Relaxed structures: Sr2Zn2Sb2O

In Sr2Zn2Sb2O, one Zn atom in 12 was replaced by B, Al or In. All runs used one cell of 42 atoms, in which the atoms and the lattice relaxed.

B substituting for Zn in Sr2Zn2Sb2O (P63/mmc), 1 in 12, spin-polarized, relaxed in r2SCAN:
{"group": "P31m", "cell": {"a": 7.718, "c": 19.574}, "sites": [["B", "1a", 0, 0, 0.8376], ["O", "1a", 0, 0, 0.7694], ["O", "2b", "1/3", "2/3", 0.7515], ["O", "3c", 0, 0.3332, 0.2502], ["Sb", "1a", 0, 0, 0.1084], ["Sb", "1a", 0, 0, 0.3908], ["Sb", "2b", "1/3", "2/3", 0.11], ["Sb", "2b", "1/3", "2/3", 0.3907], ["Sb", "3c", 0, 0.312, 0.8868], ["Sb", "3c", 0, 0.335, 0.6125], ["Sr", "3c", 0, 0.6605, 0.7532], ["Sr", "3c", 0, 0.6607, 0.9994], ["Sr", "3c", 0, 0.665, 0.4993], ["Sr", "3c", 0, 0.6667, 0.2497], ["Zn", "1a", 0, 0, 0.6253], ["Zn", "2b", "1/3", "2/3", 0.6494], ["Zn", "2b", "1/3", "2/3", 0.8562], ["Zn", "3c", 0, 0.3321, 0.1472], ["Zn", "3c", 0, 0.3332, 0.3528]]}

B substituting for Zn in Sr2Zn2Sb2O (P63/mmc), 1 in 12, spin-polarized, relaxed in PBEsol:
{"group": "P31m", "cell": {"a": 7.642, "c": 19.336}, "sites": [["B", "1a", 0, 0, 0.8369], ["O", "1a", 0, 0, 0.7672], ["O", "2b", "1/3", "2/3", 0.7518], ["O", "3c", 0, 0.3331, 0.2503], ["Sb", "1a", 0, 0, 0.1065], ["Sb", "1a", 0, 0, 0.3917], ["Sb", "2b", "1/3", "2/3", 0.1094], ["Sb", "2b", "1/3", "2/3", 0.3918], ["Sb", "3c", 0, 0.3054, 0.8871], ["Sb", "3c", 0, 0.3356, 0.6117], ["Sr", "3c", 0, 0.6576, 0.9998], ["Sr", "3c", 0, 0.6598, 0.7525], ["Sr", "3c", 0, 0.6656, 0.4995], ["Sr", "3c", 0, 0.6666, 0.25], ["Zn", "1a", 0, 0, 0.6258], ["Zn", "2b", "1/3", "2/3", 0.6482], ["Zn", "2b", "1/3", "2/3", 0.8576], ["Zn", "3c", 0, 0.3314, 0.1462], ["Zn", "3c", 0, 0.3333, 0.3542]]}

Al substituting for Zn in Sr2Zn2Sb2O (P63/mmc), 1 in 12, relaxed in r2SCAN:
{"group": "P31m", "cell": {"a": 7.758, "c": 19.486}, "sites": [["Al", "1a", 0, 0, 0.846], ["O", "1a", 0, 0, 0.7559], ["O", "2b", "1/3", "2/3", 0.7502], ["O", "3c", 0, 0.3322, 0.25], ["Sb", "1a", 0, 0, 0.1086], ["Sb", "1a", 0, 0, 0.3911], ["Sb", "2b", "1/3", "2/3", 0.1104], ["Sb", "2b", "1/3", "2/3", 0.3903], ["Sb", "3c", 0, 0.3286, 0.8889], ["Sb", "3c", 0, 0.3303, 0.6116], ["Sr", "3c", 0, 0.6513, 0.7482], ["Sr", "3c", 0, 0.6627, 0.0011], ["Sr", "3c", 0, 0.6652, 0.4998], ["Sr", "3c", 0, 0.666, 0.2498], ["Zn", "1a", 0, 0, 0.6498], ["Zn", "2b", "1/3", "2/3", 0.6455], ["Zn", "2b", "1/3", "2/3", 0.8543], ["Zn", "3c", 0, 0.3318, 0.1469], ["Zn", "3c", 0, 0.3325, 0.3528]]}

Al substituting for Zn in Sr2Zn2Sb2O (P63/mmc), 1 in 12, relaxed in PBEsol:
{"group": "P31m", "cell": {"a": 7.685, "c": 19.268}, "sites": [["Al", "1a", 0, 0, 0.8472], ["O", "1a", 0, 0, 0.7556], ["O", "2b", "1/3", "2/3", 0.7501], ["O", "3c", 0, 0.3322, 0.25], ["Sb", "1a", 0, 0, 0.1079], ["Sb", "1a", 0, 0, 0.3922], ["Sb", "2b", "1/3", "2/3", 0.1096], ["Sb", "2b", "1/3", "2/3", 0.3912], ["Sb", "3c", 0, 0.3302, 0.8903], ["Sb", "3c", 0, 0.3304, 0.6103], ["Sr", "3c", 0, 0.6517, 0.7478], ["Sr", "3c", 0, 0.6633, 0.0017], ["Sr", "3c", 0, 0.6651, 0.4995], ["Sr", "3c", 0, 0.6661, 0.25], ["Zn", "1a", 0, 0, 0.6486], ["Zn", "2b", "1/3", "2/3", 0.644], ["Zn", "2b", "1/3", "2/3", 0.8551], ["Zn", "3c", 0, 0.332, 0.1459], ["Zn", "3c", 0, 0.3325, 0.354]]}

In substituting for Zn in Sr2Zn2Sb2O (P63/mmc), 1 in 12, relaxed in r2SCAN:
{"group": "P31m", "cell": {"a": 7.783, "c": 19.606}, "sites": [["In", "1a", 0, 0, 0.8623], ["O", "1a", 0, 0, 0.7511], ["O", "2b", "1/3", "2/3", 0.7473], ["O", "3c", 0, 0.3334, 0.2504], ["Sb", "1a", 0, 0, 0.1122], ["Sb", "1a", 0, 0, 0.3901], ["Sb", "2b", "1/3", "2/3", 0.1108], ["Sb", "2b", "1/3", "2/3", 0.3899], ["Sb", "3c", 0, 0.3318, 0.6092], ["Sb", "3c", 0, 0.3547, 0.891], ["Sr", "3c", 0, 0.6619, 0.7462], ["Sr", "3c", 0, 0.666, 0.499], ["Sr", "3c", 0, 0.6667, 0.2508], ["Sr", "3c", 0, 0.6713, 0.0037], ["Zn", "1a", 0, 0, 0.6472], ["Zn", "2b", "1/3", "2/3", 0.6444], ["Zn", "2b", "1/3", "2/3", 0.8492], ["Zn", "3c", 0, 0.3331, 0.3527], ["Zn", "3c", 0, 0.3344, 0.1484]]}

In substituting for Zn in Sr2Zn2Sb2O (P63/mmc), 1 in 12, relaxed in PBEsol:
{"group": "P31m", "cell": {"a": 7.712, "c": 19.388}, "sites": [["In", "1a", 0, 0, 0.8633], ["O", "1a", 0, 0, 0.7507], ["O", "2b", "1/3", "2/3", 0.747], ["O", "3c", 0, 0.3336, 0.2506], ["Sb", "1a", 0, 0, 0.1119], ["Sb", "1a", 0, 0, 0.3912], ["Sb", "2b", "1/3", "2/3", 0.1099], ["Sb", "2b", "1/3", "2/3", 0.3909], ["Sb", "3c", 0, 0.3318, 0.608], ["Sb", "3c", 0, 0.3551, 0.8924], ["Sr", "3c", 0, 0.6623, 0.7457], ["Sr", "3c", 0, 0.666, 0.4989], ["Sr", "3c", 0, 0.6668, 0.251], ["Sr", "3c", 0, 0.672, 0.0042], ["Zn", "1a", 0, 0, 0.6457], ["Zn", "2b", "1/3", "2/3", 0.6428], ["Zn", "2b", "1/3", "2/3", 0.8497], ["Zn", "3c", 0, 0.3332, 0.354], ["Zn", "3c", 0, 0.3347, 0.1474]]}
